Relaxed surfaces of Ti5V4C6 (C2/m)

Miller indices refer to the conventional cell with roughly a = 5.2 Å, b = 9.0 Å, c = 7.3 Å, beta = 103.7°. A slab's termination, or an adsorbate's site, needn't be the most stable one. Unless it was free, the lattice is the bulk crystal's, which may come from another functional.

A (001) slab (12 C, 10 Ti and 8 V atoms), relaxed in r2SCAN:
30
Lattice="5.1689 0 0 -2.5845 4.5307 0 0 0 26.5938" pbc="T T F"
Ti 1.671 0 7.356
V 4.255 1.511 7.516
V 1.671 3.02 7.516
C 3.414 0 8.427
C 0.802 1.527 8.426
C 3.386 3.003 8.426
Ti 5.12 0 9.79
Ti 2.534 1.494 9.79
Ti -0.051 3.037 9.79
C 1.643 0 11.084
C 4.272 1.532 11.079
C 1.688 2.999 11.079
V 0.812 1.529 12.097
V 3.396 3.002 12.097
Ti 3.397 0 12.191
Ti 0.575 0 14.402
V 3.161 1.529 14.497
V 0.576 3.002 14.497
C 2.33 0 15.51
C -0.3 1.532 15.514
C 2.285 2.999 15.514
Ti 4.021 0 16.804
Ti 1.439 1.494 16.804
Ti -1.146 3.037 16.804
C 0.559 0 18.167
C 3.171 1.527 18.168
C 0.586 3.003 18.168
V -0.283 1.511 19.078
V 2.301 3.02 19.078
Ti 2.302 0 19.238

A (201) slab (30 C, 25 Ti and 20 V atoms), relaxed in r2SCAN:
75
Lattice="9.0614 0 0 4.5307 7.9972 0 0 0 24.6406" pbc="T T F"
Ti 4.531 4.114 7.508
C 2.999 2.767 7.587
C 6.062 2.767 7.587
C 9.061 2.852 7.574
V 7.492 4.05 7.746
V 10.631 4.05 7.746
Ti 1.495 1.239 7.828
Ti 4.531 1.235 7.819
Ti 7.567 1.239 7.828
C 4.531 7.658 7.845
C 7.518 7.697 7.833
C 10.604 7.697 7.833
Ti 9.061 6.333 8.146
V 6.065 6.422 8.23
V 12.058 6.422 8.23
V 3.007 2.863 9.687
V 6.055 2.863 9.687
Ti 9.061 2.923 9.739
C 1.534 1.525 9.927
C 4.531 1.544 9.874
C 7.527 1.525 9.927
Ti 3.039 0.018 10.066
Ti 6.022 0.018 10.066
Ti 9.061 0.019 10.067
C 9.061 6.434 10.211
C 6.066 6.464 10.185
C 12.057 6.464 10.185
Ti 4.531 5.054 10.4
V 7.538 5.143 10.429
V 10.585 5.143 10.429
V 1.538 1.643 11.937
V 7.523 1.643 11.937
Ti 4.531 1.725 11.953
C 3 0.32 12.204
C 6.062 0.32 12.204
C 9.061 0.354 12.163
Ti 6.028 6.775 12.32
Ti 9.061 6.775 12.32
Ti 12.095 6.775 12.32
C 7.53 5.233 12.437
C 10.593 5.233 12.437
C 4.531 5.199 12.478
Ti 9.061 3.828 12.688
V 2.992 3.91 12.704
V 6.069 3.91 12.704
V 3.007 0.41 14.212
V 6.054 0.41 14.212
Ti 9.061 0.5 14.24
C 9.061 7.117 14.43
C 6.066 7.086 14.455
C 12.057 7.086 14.455
Ti 4.531 5.534 14.574
Ti 7.57 5.535 14.574
Ti 10.553 5.535 14.574
C 2.996 4.029 14.714
C 6.065 4.029 14.714
C 9.061 4.009 14.767
Ti 4.531 2.63 14.901
V 1.524 2.69 14.954
V 7.537 2.69 14.954
V 6.065 7.129 16.411
V 12.058 7.129 16.411
Ti 9.061 7.218 16.494
Ti 3.036 4.314 16.812
Ti 6.025 4.314 16.812
Ti 9.061 4.319 16.822
C 4.531 5.892 16.795
C 7.518 5.854 16.807
C 10.604 5.854 16.807
V 2.961 1.504 16.895
V 6.1 1.504 16.895
Ti 9.061 1.439 17.133
C 4.531 2.701 17.066
C 7.53 2.787 17.054
C 10.593 2.787 17.054
